Relaxed surfaces of Ag2CdO4 (I41/amd)

Miller indices refer to the conventional cell with roughly a = 6.0 Å, c = 11.8 Å. A slab's termination, or an adsorbate's site, needn't be the most stable one. Unless it was free, the lattice is the bulk crystal's, which may come from another functional.

A (001) slab (16 Ag, 8 Cd and 32 O atoms), relaxed in r2SCAN:
56
Lattice="8.3584 0 0 0 8.3584 0 0 0 25.9308" pbc="T T F"
O 6.382 6.32 8.419
O 8.13 8.302 8.42
O 2.084 2.253 8.49
O 4.064 4.005 8.487
Ag 0.005 6.319 8.536
Ag 6.148 8.302 8.535
O 4.168 0.042 8.552
Ag 4.069 2.022 8.566
O 6.114 1.991 8.584
Ag 2.08 4.237 8.566
O 0.035 4.272 8.585
O 1.984 6.218 8.551
Cd 8.355 2.016 9.101
Cd 6.152 4.247 9.085
Cd 3.074 7.31 10.055
O 0.055 1.971 11.374
O 6.097 4.289 11.361
Ag 2.045 2.074 11.536
O 4.035 2.188 11.476
O 2.117 4.071 11.476
Ag 4.108 4.185 11.53
Ag 6.203 6.28 11.531
O 8.203 6.345 11.479
O 6.308 8.273 11.48
Ag 8.308 8.337 11.537
O 1.956 0.071 11.569
O 4.196 6.188 11.563
Cd 5.166 1.063 12.947
Cd 0.987 5.197 12.947
O 0.017 0.071 14.331
O 6.135 6.189 14.325
Ag 8.287 2.074 14.364
O 6.296 2.189 14.418
O 8.214 4.072 14.418
Ag 6.224 4.185 14.358
O 2.129 6.344 14.414
Ag 4.129 6.28 14.357
Ag 2.024 8.338 14.363
O 4.024 8.273 14.415
O 1.918 1.97 14.533
O 4.234 4.288 14.52
Cd 7.253 7.307 15.839
Cd 1.972 2.013 16.809
Cd 4.176 4.243 16.793
O 6.164 0.042 17.343
O 4.214 1.988 17.309
Ag 6.259 2.022 17.328
Ag 8.248 4.238 17.328
O 1.935 4.269 17.31
O 8.347 6.217 17.342
O 8.243 2.254 17.407
O 6.263 4.006 17.404
Ag 1.969 6.315 17.359
Ag 4.184 8.298 17.358
O 3.95 6.315 17.474
O 2.203 8.297 17.475

A (103) slab (32 Ag, 16 Cd and 64 O atoms), relaxed in r2SCAN:
112
Lattice="10.9803 0 0 3.1812 11.3844 0 0 0 27.2887" pbc="T T F"
O 4.048 10.031 7.896
O 8.407 5.721 8.044
O 3.208 4.251 8.118
O 2.439 7.546 8.052
O 2.153 1.804 8.228
O 7.906 2.714 8.166
O 9.316 8.421 8.22
O 10.334 11.252 8.292
Cd 11.206 7.372 8.544
Ag 3.919 2.496 8.746
Ag 1.408 3.619 8.722
Ag 7.037 4.505 8.729
Ag 7.648 7.418 8.693
Cd 9.45 1.401 8.799
Ag 8.684 10.231 8.828
Ag 6.467 1.578 8.945
Ag 13.562 9.316 8.925
Cd 3.846 6.23 8.98
O 6.076 6.214 9.157
Cd 5.214 11.122 9.239
O 11.697 5.406 9.351
O 6.99 9.271 9.392
O 4.702 0.673 9.469
O 10.77 2.904 9.61
O 5.607 3.304 9.59
O 13.286 11.113 9.882
O 12.083 8.634 10.166
Ag 10.098 4.653 10.282
Ag 11.529 10.444 10.7
O 9.383 6.406 11.018
O 2.825 3.474 11.164
O 8.518 3.804 11.154
O 3.643 6.311 11.24
O 2.062 0.545 11.323
O 7.578 0.855 11.31
O 4.435 9.208 11.3
O 9.805 9.645 11.325
Cd 6.614 8.942 11.563
Cd 4.904 3.307 11.778
Ag 2.123 5.207 11.929
Ag 7.837 5.5 11.925
Ag 1.363 2.329 11.979
Ag 2.974 8.04 12.066
Ag 3.729 10.89 12.132
Ag 9.173 11.308 12.18
Cd 10.515 7.793 12.313
Cd 8.864 2.131 12.553
O 11.595 4.077 12.63
O 7.054 7.156 12.748
O 6.346 4.515 12.825
O 12.463 6.893 12.803
O 10.876 1.276 12.86
O 13.225 9.755 12.872
O 7.65 10.282 12.975
O 5.179 1.548 13.053
Ag 5.488 6.16 13.546
Ag 3.594 0.507 13.743
O 3.902 5.119 14.235
O 4.613 7.769 14.314
O 9.186 5.391 14.429
O 10.018 8.297 14.417
O 2.736 2.152 14.463
O 5.209 10.895 14.54
O 10.78 11.159 14.486
O 8.467 2.59 14.658
Cd 11.198 4.536 14.736
Cd 12.728 10.259 14.976
Ag 3.09 6.744 15.108
Ag 8.534 7.162 15.157
Ag 9.289 10.012 15.222
Ag 7.718 4.338 15.31
Ag 1.244 1.167 15.363
Ag 6.959 1.46 15.36
Cd 4.178 3.36 15.511
Cd 5.649 9.11 15.726
O 5.438 0.357 16.049
O 12.484 5.812 15.978
O 7.02 6.123 15.966
O 2.457 8.407 15.964
O 7.828 8.844 15.988
O 11.544 2.863 16.134
O 6.256 3.193 16.125
O 10.679 0.261 16.271
Ag 11.714 7.608 16.589
Ag 9.964 2.014 17.007
O 11.16 9.418 17.123
O 9.957 6.939 17.406
O 3.475 3.363 17.698
O 9.292 3.763 17.679
O 4.38 5.994 17.82
O 8.365 1.261 17.938
O 5.273 8.781 17.896
Cd 7.049 6.93 18.049
O 3.006 0.454 18.132
Cd 5.235 0.437 18.308
Ag 2.614 5.09 18.344
Ag 9.681 8.735 18.363
Ag 5.163 4.171 18.543
Cd 10.613 5.266 18.489
Ag 3.579 7.821 18.461
Ag 2.044 2.162 18.559
Ag 7.674 3.048 18.566
Ag 4.615 10.634 18.596
Cd 12.037 10.68 18.745
O 1.929 6.8 18.996
O 1.176 3.953 19.123
O 6.929 4.863 19.061
O 2.947 9.63 19.069
O 0.675 0.946 19.245
O 5.874 2.416 19.17
O 9.824 10.505 19.237
O 8.215 8.02 19.392

A (105) slab (20 Ag, 10 Cd and 40 O atoms), relaxed in r2SCAN with the first 28 atoms held:
70
Lattice="5.9103 0 0 -2.9551 15.8606 0 0 0 25.4255" pbc="T T F"
Ag 1.478 3.863 10.975
O 1.478 10.284 11.497
O 0.118 2.509 11.57
O 2.837 2.509 11.57
O -1.478 10.329 11.613
Cd 4.433 5.763 11.78
Ag 1.478 1.11 12.049
Ag 0 9.04 12.049
Ag 2.955 9.04 12.049
Cd 1.478 12.317 12.317
O 1.478 7.751 12.485
O -2.837 15.571 12.528
O -0.118 15.571 12.528
O 4.433 7.796 12.601
Ag -1.478 14.218 13.123
O 1.478 4.778 13.645
O -0.118 12.864 13.718
O 3.073 12.864 13.718
O 4.433 4.823 13.761
Cd 4.433 0.257 13.929
Ag 0 3.534 14.197
Ag 2.955 3.534 14.197
Ag -1.478 11.465 14.197
Cd 1.478 6.811 14.466
O 1.478 2.245 14.634
O 4.433 2.29 14.749
O -0.118 10.066 14.676
O 3.073 10.066 14.676
O 4.433 5.409 7.105
O 1.478 5.505 7.443
Ag 0.014 4.222 7.77
Ag 2.941 4.222 7.77
O 0.11 10.62 8.11
O 2.845 10.62 8.11
O 4.433 2.959 8.157
Cd 4.433 7.1 8.324
O 1.478 3.086 8.45
Ag 1.478 12.201 8.538
Ag 1.478 9.322 8.698
O 0.112 8.024 9.424
O 2.843 8.024 9.424
Cd -1.478 11.047 9.539
O -1.478 15.799 9.469
O 1.478 15.824 9.481
Ag 1.478 6.633 9.923
Ag -0.02 14.574 9.903
Ag 2.975 14.574 9.903
Cd 4.433 2.025 10.102
O -1.478 13.216 10.235
O 0.11 5.24 10.395
O 2.845 5.24 10.395
O 1.478 13.316 10.389
Ag -1.478 8.71 15.28
O -1.478 15.086 15.71
Cd 1.478 10.977 15.76
O -0.122 7.393 15.86
O 3.078 7.393 15.86
O 1.478 15.174 15.919
Ag -0.002 13.888 16.345
Ag 2.957 13.888 16.345
Ag 4.433 6 16.371
Cd 1.478 1.152 16.609
O -1.478 12.629 16.717
O -0.134 4.605 16.833
O 3.089 4.605 16.833
O 1.478 12.677 16.97
Ag 4.433 3.187 17.347
O 0.037 2.105 17.963
O 2.918 2.105 17.963
Cd 1.478 3.762 17.99

A (310) slab (24 Ag, 12 Cd and 48 O atoms), relaxed in r2SCAN with the first 31 atoms held:
84
Lattice="10.9803 0 0 -4.9259 9.8134 0 0 0 25.2588" pbc="T T F"
Cd 4.977 5.397 10.583
O 9.389 0.909 10.938
O 3.772 0.987 11.013
O 7.055 5.882 11.087
Ag -2.54 8.341 11.05
Ag 2.95 8.341 11.05
O 1.437 5.961 11.162
Cd 5.849 1.472 11.517
O -1.73 4.528 11.947
O -4.066 9.356 11.872
Ag 2.309 1.963 11.985
Ag -0.154 6.869 11.985
O 1.422 9.211 12.022
O 3.758 4.383 12.097
Cd -1.231 2.453 12.452
O -1.745 7.778 12.807
Ag 2.232 5.397 12.919
Ag 7.722 5.397 12.919
O 3.617 7.857 12.882
O 0.846 2.938 12.956
O 6.209 3.017 13.031
Cd 5.695 8.341 13.386
O 0.706 6.412 13.741
O 3.041 1.584 13.816
Ag 4.618 3.925 13.854
O 6.194 6.267 13.891
Ag 2.155 8.832 13.854
O 8.53 1.439 13.966
Cd -1.385 9.323 14.321
O 3.026 4.834 14.676
O 8.389 4.913 14.751
O 0.733 6.626 6.981
O 4.558 7.021 7.05
O 7.69 1.956 7.58
Ag -1.118 5.686 7.61
Ag 3.519 5.379 7.668
O 1.775 6.608 7.816
Ag 3.347 8.278 8.034
Ag 6.413 3.297 8.1
O 2.498 3.754 8.212
O 7.746 5.122 8.191
Cd 6.346 6.931 8.373
O 4.799 9.811 8.384
O 5.019 1.752 8.524
O 5.197 4.779 8.541
O -1.018 3.983 9.093
Ag 8.523 1.463 9.247
Ag 3.294 2.266 9.338
O -3.519 8.587 9.284
O 2.138 9.109 9.375
Cd 0.021 9.392 9.403
Cd 0.953 4.414 9.73
Ag 8.477 4.821 10.062
O 4.464 7.422 10.126
Ag 5.906 9.625 10.106
O 1.528 2.331 10.232
O -0.895 7.524 10.187
O 7.351 2.597 10.383
Cd -0.493 4.724 14.182
O -0.086 0.294 14.514
Ag 1.39 2.194 14.833
Ag 6.977 2.386 14.799
O 0.708 9.804 14.989
O 2.971 8.391 15.593
Ag 9.432 0.911 15.669
O 5.3 3.201 15.651
Ag 7.241 6.207 15.711
O -0.05 3.374 15.825
Cd 4.096 6.57 15.761
O -2.437 8.322 15.871
Cd 4.273 1.418 16.429
O 2.051 1.293 16.491
O 5.971 7.466 16.544
O 7.888 1.967 16.57
Ag 1.314 8.7 16.648
Ag -3.983 9.315 16.629
Ag 1.32 4.732 16.651
Cd 8.916 3.814 16.868
O 10.337 0.394 17.304
O -2.5 5.858 17.331
O 2.474 6.245 17.519
Ag -1.338 7.577 17.462
O -0.299 9.332 17.62
O 1.701 7.253 18.019

A (103) slab (16 Ag, 8 Cd and 32 O atoms), relaxed in r2SCAN with the first 23 atoms held:
56
Lattice="5.9103 0 0 -2.9551 10.5752 0 0 0 26.5352" pbc="T T F"
O 1.478 1.772 11.24
O -0.118 7.158 11.176
O 3.073 7.158 11.176
O 4.433 1.839 11.344
Cd 1.478 3.929 11.63
Ag 0 0.666 12.033
Ag 2.955 0.666 12.033
Ag -1.478 5.953 12.033
Cd 1.478 7.978 12.436
O -1.478 10.068 12.722
O 1.478 10.135 12.826
O -0.118 4.749 12.891
O 3.073 4.749 12.891
Ag 4.433 3.476 13.644
O -0.118 2.204 14.398
O 3.073 2.204 14.398
O -1.478 7.392 14.462
O 1.478 7.46 14.566
Cd -1.478 9.55 14.853
Ag 4.433 0.999 15.255
Ag 0 6.286 15.255
Ag 2.955 6.286 15.255
Cd 1.478 3.023 15.658
O 0.099 1.376 7.845
O 2.856 1.376 7.845
Ag 1.478 3.023 7.946
O -1.478 6.704 8.018
O 1.478 6.743 7.993
Ag 1.478 0.264 8.708
Ag -0.023 5.614 8.737
Ag 2.978 5.614 8.737
Cd 1.478 8.646 8.827
Cd 4.433 2.086 9.166
O 4.433 4.38 9.376
O 1.478 4.52 9.519
O -0.121 9.73 9.713
O 3.076 9.73 9.713
Ag -1.478 8.455 10.466
O 4.433 5.106 15.92
O 1.478 5.178 16.031
O 0.111 10.37 16.105
O 2.844 10.37 16.105
Ag 1.478 9.077 16.85
O 0.15 7.786 17.582
O 2.805 7.786 17.582
O 4.433 2.536 17.717
O 1.478 2.558 17.803
Cd 4.433 4.695 18.117
Ag -0.004 1.38 18.44
Ag 2.96 1.38 18.44
Cd -1.478 8.827 18.495
Ag 1.478 6.555 18.56
O 4.433 0.205 19.01
O 1.478 0.239 19.184
O 0 5.666 19.323
O 2.955 5.666 19.323

A (314) slab (28 Ag, 14 Cd and 56 O atoms), relaxed in r2SCAN with the first 36 atoms held:
98
Lattice="7.1208 0 0 -2.2153 18.0346 0 0 0 25.5706" pbc="T T F"
Cd 0.554 10.018 10.794
O 3.541 1.903 11.125
O -0.218 1.88 11.183
Ag 1.108 6.478 11.186
O -1.326 11.052 11.246
O 2.433 11.076 11.188
Ag 0 15.495 11.186
Cd 1.661 2.938 11.578
O -0.001 17.394 11.842
O 3.559 17.549 11.905
O 1.109 8.298 12.035
Ag -1.226 12.923 11.97
Ag 2.334 12.923 11.97
O 4.669 8.453 12.098
Cd 5.222 4.875 12.362
O -1.127 14.795 12.694
Ag 5.776 1.334 12.754
O -0.019 5.932 12.756
O 3.342 5.909 12.814
Ag 4.668 10.352 12.754
O 2.235 14.771 12.752
Cd 4.114 15.829 13.146
O 4.667 12.25 13.41
Ag -0.119 7.78 13.538
Ag 3.442 7.78 13.538
O 1.106 12.405 13.473
O 5.777 3.155 13.603
O 2.217 3.31 13.666
Cd 0.554 17.766 13.93
O 4.649 0.789 14.325
Ag 2.215 5.208 14.322
O -0.218 9.628 14.32
O 3.541 9.651 14.262
Ag 1.108 14.225 14.322
O 0.89 0.765 14.382
Cd 1.661 10.685 14.714
O -0.706 15.097 7.245
O 0.428 10.692 7.748
O 4.742 12.002 8.017
O 2.972 3.715 8.139
Ag -0.806 16.785 8.109
O 6.217 3.008 8.209
O 4.306 6.45 8.237
Ag 5.627 10.158 8.246
Ag 5.467 4.856 8.268
Cd 1.168 2.723 8.505
Ag 1.629 8.833 8.524
Cd -0.808 13.437 8.491
O 0.777 11.7 8.578
O 3.681 9.691 8.824
O 1.221 0.592 8.975
Ag 2.705 5.454 8.992
O 4.744 0.613 9.063
O -0.512 8.645 9.205
Ag 4.853 2.488 9.649
Ag 3.525 11.576 9.553
O 1.096 16.188 9.623
O 4.973 16.209 9.627
Cd 3.03 15.364 9.679
O 2.353 7.235 9.816
Cd 4.582 7.888 9.981
O 1.236 4.68 10.178
O 4.993 4.413 10.257
Ag 3.454 0.036 10.415
Ag 7.062 0.036 10.411
O 3.541 13.417 10.408
O -0.014 13.61 10.53
O 5.785 7.176 14.933
Ag 0.885 2.624 15.05
O 2.231 7.14 14.98
O 1.406 16.09 14.964
Ag 4.594 2.685 15.182
Cd 5.219 12.358 15.524
O 5.042 15.94 15.61
O 0.95 4.513 15.797
O -0.093 13.578 15.813
Ag 5.678 8.903 15.898
O 3.449 13.519 16.014
Ag 4.787 17.987 15.985
O 4.577 4.488 16.082
O 6.735 1.872 16.368
Cd 6.262 5.76 16.504
O 3.294 2.199 16.604
Ag -0.235 15.395 16.648
Ag 3.335 15.399 16.62
Cd 2.836 8.343 16.824
O 2.183 10.509 16.947
O 5.324 10.645 16.864
Cd 3.736 0.119 16.999
Ag 2.713 4.115 17.18
Ag 1.954 12.649 17.216
O 4.842 7.773 17.282
Ag 0.179 10.602 17.299
O -0.303 17.202 17.347
O 3.428 17.292 17.313
O 1.6 14.762 17.54
O 1.247 6.665 17.571
O 2.082 5.804 18.12

A (114) slab (20 Ag, 10 Cd and 40 O atoms), relaxed in r2SCAN with the first 22 atoms held:
70
Lattice="8.3584 0 0 4.1792 10.1539 0 0 0 26.367" pbc="T T F"
Cd 9.403 3.232 11.451
O 10.532 10.021 11.946
O 4.263 4.806 12.041
Ag 6.269 4.91 12.044
O 8.275 5.014 12.048
Ag 4.179 9.987 12.044
O 6.185 9.954 12.143
Cd 3.134 6.589 12.638
O 6.185 3.224 13.132
Ag 4.179 3.19 13.231
O 8.275 8.163 13.227
Ag 6.269 8.267 13.231
O 4.263 8.371 13.235
O 2.173 3.157 13.33
Cd 9.403 9.946 13.824
O 6.352 6.581 14.319
O 8.442 1.366 14.414
Ag 2.09 1.47 14.417
O 4.096 1.574 14.421
Ag 8.358 6.547 14.417
O 10.364 6.514 14.516
Cd 7.314 3.149 15.011
O 8.61 1.301 7.357
O 10.104 6.707 7.509
Ag 8.233 7.241 7.785
O 6.313 7.914 7.846
O 6.348 9.297 8.119
Cd 7.828 2.918 8.34
O 3.943 4.862 8.432
O 8.267 5.027 8.448
Ag 10.265 5.004 8.452
Ag 4.346 9.874 8.456
O 10.762 10.083 8.784
Cd 5.039 6.465 9.248
O 2.039 3.256 9.486
Ag 4.055 3.218 9.561
O 6.079 3.188 9.7
O 8.526 8.274 9.697
O 4.185 8.37 9.826
Ag 10.565 8.38 9.767
Cd 7.196 9.946 10.198
O 4.163 1.574 10.722
Ag 6.19 1.525 10.816
O 10.39 6.621 10.771
O 8.225 1.482 10.873
Ag 8.396 6.616 10.866
O 6.386 6.594 10.963
O 6.041 9.918 15.495
O 8.533 4.89 15.571
Ag 12.371 9.991 15.635
O 10.378 10.097 15.744
Ag 2.224 4.884 15.788
Cd 5 7.03 15.914
O 4.362 4.78 16.082
O 3.735 8.422 16.821
Ag 4.228 2.839 16.903
O 2.234 3.184 16.879
Ag 10.089 8.442 16.92
O 6.276 2.877 16.964
O 8.104 8.562 17.243
Ag 6.023 4.806 17.494
Cd 2.452 0.173 17.619
O 5.963 6.736 17.922
O 4.332 1.2 17.975
Ag 7.971 6.738 17.983
O 9.933 6.783 17.958
Ag 6.57 0.841 18.129
O 0.452 1.006 18.143
Cd 8.761 3.071 18.118
O 7.683 4.814 18.628

A (321) slab (28 Ag, 14 Cd and 56 O atoms), relaxed in r2SCAN with the first 37 atoms held:
98
Lattice="7.1208 0 0 1.9778 17.4271 0 0 0 25.6305" pbc="T T F"
Ag 5.894 2.144 10.778
Ag 3.323 10.857 10.778
Ag 6.883 10.857 10.778
Cd 3.995 7.322 10.981
O 1.008 3.836 11.11
O 4.767 3.776 11.095
O 5.656 12.419 11.077
O 2.095 12.379 11.24
Ag 7.002 5.429 11.589
O 6.766 15.906 11.939
O 5.875 7.021 12.069
O 2.116 7.081 12.084
O 3.205 15.866 12.101
Cd 2.888 3.536 12.198
Ag 0 0 12.401
Ag 3.56 0 12.401
Ag 0.989 8.714 12.401
Cd 6.211 13.892 12.604
O 5.893 1.561 12.7
O 6.983 10.346 12.718
O 3.224 10.406 12.733
O 2.333 1.521 12.863
Ag 2.097 11.999 13.212
O 7.003 5.049 13.562
O 3.443 5.009 13.724
O 8.09 13.591 13.692
O 4.331 13.651 13.707
Cd 5.103 10.105 13.821
Ag 2.215 6.57 14.024
Ag 5.776 6.57 14.024
Ag 3.204 15.284 14.024
Cd 6.448 3.034 14.227
O 0.988 8.131 14.323
O 2.077 16.916 14.341
O 5.439 16.976 14.356
O 4.548 8.091 14.486
Ag 2.334 1.141 14.835
O 5.781 13.733 7.326
O 4.367 4.887 7.375
O 1.482 5.369 7.422
Ag 3.152 6.405 7.447
O 2.11 8.177 7.46
Ag 4.874 15.414 7.813
Ag 8.841 16.44 7.92
O 6.599 16.695 7.937
O 3.741 17.025 7.992
O 4.646 7.554 8.143
Cd 4.071 1.402 8.17
Ag 3.611 9.164 8.492
Cd 1.655 12.731 8.623
O 5.761 2.659 8.829
O 2.491 2.756 8.807
O 3.113 11.107 8.807
Cd 7.631 7.711 8.856
O 6.957 11.603 8.9
O 3.68 14.004 8.864
Ag 1.342 4.43 9.15
Ag 5.428 12.887 9.055
Ag 4.608 4.357 9.215
O 7.992 14.726 9.404
O 7.032 5.802 9.629
Cd 1.559 1.082 9.659
O 3.268 5.603 9.924
Ag 6.721 16.195 9.928
O 4.607 9.403 10.292
O 3.597 0.364 10.416
O 6.864 0.385 10.454
O 8.049 9.228 10.451
Cd 2.568 14.465 10.748
O 5.742 11.807 14.943
O 4.507 2.671 15.166
O 2.035 11.601 15.173
O 1.249 2.788 15.349
Cd 7.483 16.69 15.536
Ag 3.461 4.345 15.611
Cd 2.297 9.476 15.614
Ag 4.346 13.008 15.58
Ag 7.69 13.009 15.64
O 3.112 14.641 15.935
O 2.251 5.956 15.965
O 5.775 6.08 15.96
O 6.662 14.837 16.236
Ag 5.192 7.954 16.437
Cd 7.557 4.945 16.482
Cd 4.744 15.92 16.526
O 2.274 0.576 16.78
O 4.247 9.669 16.752
Ag 0.555 1.723 17.045
O 5.863 0.582 17.289
Ag 4.591 2.113 17.281
Ag 5.825 10.928 17.31
O 6.564 3.265 17.436
O 3.401 3.617 17.442
O 7.158 9.379 17.364
O 7.393 12.219 17.442
O 4.502 12.443 17.466
O 6.516 8.335 17.92
Ag 6.003 13.921 18.232

A (321) slab (28 Ag, 14 Cd and 56 O atoms), relaxed in r2SCAN with the first 37 atoms held:
98
Lattice="7.1208 0 0 1.9778 17.4271 0 0 0 25.6305" pbc="T T F"
Ag 5.894 2.144 10.778
Ag 3.323 10.857 10.778
Ag 6.883 10.857 10.778
Cd 3.995 7.322 10.981
O 1.008 3.836 11.11
O 4.767 3.776 11.095
O 5.656 12.419 11.077
O 2.095 12.379 11.24
Ag 7.002 5.429 11.589
O 6.766 15.906 11.939
O 5.875 7.021 12.069
O 2.116 7.081 12.084
O 3.205 15.866 12.101
Cd 2.888 3.536 12.198
Ag 0 0 12.401
Ag 3.56 0 12.401
Ag 0.989 8.714 12.401
Cd 6.211 13.892 12.604
O 5.893 1.561 12.7
O 6.983 10.346 12.718
O 3.224 10.406 12.733
O 2.333 1.521 12.863
Ag 2.097 11.999 13.212
O 7.003 5.049 13.562
O 3.443 5.009 13.724
O 8.09 13.591 13.692
O 4.331 13.651 13.707
Cd 5.103 10.105 13.821
Ag 2.215 6.57 14.024
Ag 5.776 6.57 14.024
Ag 3.204 15.284 14.024
Cd 6.448 3.034 14.227
O 0.988 8.131 14.323
O 2.077 16.916 14.341
O 5.439 16.976 14.356
O 4.548 8.091 14.486
Ag 2.334 1.141 14.835
O 5.854 13.771 7.337
O 4.365 4.889 7.376
O 1.479 5.405 7.428
Ag 3.164 6.42 7.454
O 2.126 8.192 7.46
Ag 4.996 15.492 7.781
O 3.945 17.178 7.919
O 6.702 16.7 7.956
Cd 4.048 1.376 8.128
O 4.674 7.571 8.121
Ag 2.079 16.195 8.234
Ag 3.633 9.176 8.483
Cd 1.666 12.731 8.617
O 5.733 2.645 8.828
O 2.514 2.803 8.805
Cd 7.63 7.713 8.836
O 3.136 11.122 8.808
O 3.719 14.046 8.842
O 6.968 11.606 8.904
Ag 5.445 12.908 9.045
Ag 1.334 4.446 9.148
Ag 4.602 4.353 9.213
O 8.047 14.734 9.43
O 7.027 5.811 9.632
Cd 1.584 1.149 9.687
O 3.278 5.613 9.924
Ag 6.771 16.215 9.931
O 4.61 9.405 10.3
O 3.614 0.366 10.421
O 8.047 9.226 10.45
O 6.9 0.399 10.453
Cd 2.679 14.408 10.768
O 5.74 11.803 14.949
O 4.507 2.671 15.165
O 2.03 11.599 15.171
O 1.248 2.787 15.352
Cd 7.478 16.691 15.53
Ag 3.46 4.345 15.611
Cd 2.303 9.473 15.603
Ag 4.35 13.01 15.581
Ag 7.695 13.011 15.642
O 3.114 14.64 15.935
O 2.249 5.955 15.965
O 5.776 6.082 15.96
O 6.659 14.831 16.224
Ag 5.19 7.956 16.436
Cd 7.555 4.94 16.482
Cd 4.742 15.922 16.527
O 4.249 9.676 16.742
O 2.277 0.578 16.781
Ag 0.551 1.718 17.044
O 5.859 0.576 17.288
Ag 4.589 2.111 17.28
Ag 5.827 10.931 17.311
O 6.56 3.261 17.436
O 3.401 3.617 17.441
O 7.151 9.377 17.369
O 7.399 12.217 17.444
O 4.51 12.454 17.468
O 6.503 8.339 17.926
Ag 6.019 13.93 18.232

A (215) slab (24 Ag, 12 Cd and 48 O atoms), relaxed in r2SCAN with the first 33 atoms held:
84
Lattice="10.9803 0 0 -3.0272 10.5548 0 0 0 25.6604" pbc="T T F"
Ag 4.695 2.254 10.994
Ag 3.181 7.531 10.994
Ag 8.671 7.531 10.994
O 3.976 9.349 11.312
O -1.642 9.378 11.416
O 5.427 4.052 11.51
O -0.064 4.252 11.451
Cd 1.154 2.44 11.645
Ag 0.795 6.02 11.862
Cd 0.436 9.6 12.08
O 7.144 7.988 12.215
O 3.232 2.661 12.309
O 1.655 7.788 12.274
O 8.595 2.691 12.413
Ag 3.9 4.508 12.731
Ag 9.39 4.508 12.731
Ag 7.876 9.785 12.731
O -0.796 6.325 13.049
O 0.656 1.028 13.247
O 6.144 1.228 13.188
O 4.567 6.355 13.154
Cd 4.336 9.971 13.383
Ag 7.004 2.996 13.6
Cd 6.645 6.576 13.817
O 7.864 4.764 14.012
O 2.372 4.964 13.953
O 6.414 10.192 14.047
O 0.796 10.222 14.151
Ag 4.618 1.485 14.469
Ag 10.108 1.485 14.469
Ag 3.104 6.762 14.469
O 5.412 3.302 14.787
O -0.205 3.332 14.891
O 4.504 0.99 7.743
O -0.123 5.019 7.943
Ag 5.57 2.743 7.953
O -1.285 10.345 8.115
O 6.87 4.308 8.317
Ag 2.722 1.516 8.526
O 8.159 3.741 8.521
Cd -0.09 8.745 8.742
O 3.446 3.356 8.789
Cd 1.623 4.473 8.905
O 1.976 8.678 9.007
O 7.229 8.929 9.001
Ag 9.38 5.324 9.148
Ag 0.112 0.162 9.225
Ag 2.656 10.412 9.395
O 0.975 2.024 9.454
O 6.28 1.739 9.819
O -0.746 7.013 9.846
O 4.774 7.343 9.765
Cd 5.922 5.593 10.063
Ag 5.628 9.154 10.115
Cd 8.326 2.309 10.311
O 9.454 0.451 10.373
O 3.867 0.499 10.586
O 8.013 5.698 10.606
O 2.378 5.697 10.684
O 3.879 8.554 15.031
O -1.717 8.669 15.014
Cd -0.366 6.873 15.127
Cd 1.897 3.41 15.318
Ag -0.849 10.463 15.344
O 8.534 1.996 15.609
O 3.066 1.708 15.791
O 1.66 7.213 15.755
O 6.849 7.217 15.914
Ag 2.288 9.056 16.215
Ag 9.352 3.725 16.258
Ag 7.691 9.017 16.252
O 0.576 0.22 16.477
O 6.015 0.315 16.713
O 4.445 5.708 16.661
O -0.725 5.41 16.777
Cd 8.136 0.4 16.903
Cd 5.739 4.032 16.9
Ag 8.352 6.231 16.948
Ag 5.085 7.498 16.997
O 0.757 9.582 17.326
O 7.847 4.164 17.463
O 6.106 9.25 17.507
Ag 4.288 0.915 17.681
O 4.744 2.675 18.19

A (213) slab (20 Ag, 10 Cd and 40 O atoms), relaxed in r2SCAN with the first 28 atoms held:
70
Lattice="7.1208 0 0 2.4528 12.9861 0 0 0 25.0172" pbc="T T F"
Ag 2.334 5.611 10.467
Ag 5.894 5.611 10.467
Ag 3.56 12.104 10.467
O 2.235 7.54 11.02
O 5.994 7.556 10.959
O 1.109 1.028 11.09
O 4.669 1.189 11.134
Cd 4.114 8.638 11.284
Ag 4.668 3.153 11.556
Cd 7.675 10.655 11.828
O 4.667 5.117 11.978
O 1.106 5.278 12.021
O 2.433 11.752 12.092
O 5.795 11.736 12.152
Ag 3.442 0.695 12.645
Ag 7.002 0.695 12.645
Ag 8.228 7.188 12.645
O 3.541 2.64 13.137
O 6.903 2.624 13.198
O 8.23 9.098 13.268
O 4.669 9.259 13.312
Cd 1.661 3.721 13.461
Ag 4.668 11.223 13.734
Cd 5.222 5.738 14.006
O 2.214 0.201 14.156
O 5.774 0.362 14.199
O 3.342 6.82 14.33
O 7.101 6.836 14.27
O 2.821 2.131 7.63
O 1.441 2.127 7.719
Ag 0.418 0.13 7.891
O 8.331 8.744 7.901
O 7.959 12.81 7.907
O 5.067 8.672 7.956
Ag 8.18 10.803 8.064
Ag 3.361 4.049 8.155
Cd 3.109 7.979 8.311
Ag 5.086 10.517 8.463
O 3.567 5.956 8.928
O 4.725 12.492 8.852
Cd 4.028 0.803 9.112
O 7.206 6.148 9.085
Ag 7.121 8.126 9.389
O 6.953 10.109 9.799
O 3.419 10.198 9.819
Cd 0.564 2.77 9.861
O 5.739 3.628 9.909
O 2.49 3.669 10.089
Ag 5.752 2.292 14.801
Ag 3.412 8.744 14.841
Ag 7.032 8.802 14.838
O 3.607 10.721 15.396
O 2.313 4.241 15.531
O 6.002 4.179 15.506
O 7.067 10.739 15.502
Cd 8.924 11.898 15.687
Ag 2.153 6.241 15.894
Cd 2.969 0.482 16.144
O 2.089 8.205 16.212
O 4.469 2.013 16.287
O 5.734 8.455 16.314
Ag 4.151 3.946 16.625
O 0.948 1.496 16.911
Ag 7.791 3.576 16.933
Cd 6.165 6.473 17.029
Ag 5.685 10.354 16.987
O 7.051 0.668 17.125
O 4.201 5.78 17.206
O 8.035 5.637 17.368
O 5.719 12.112 17.68
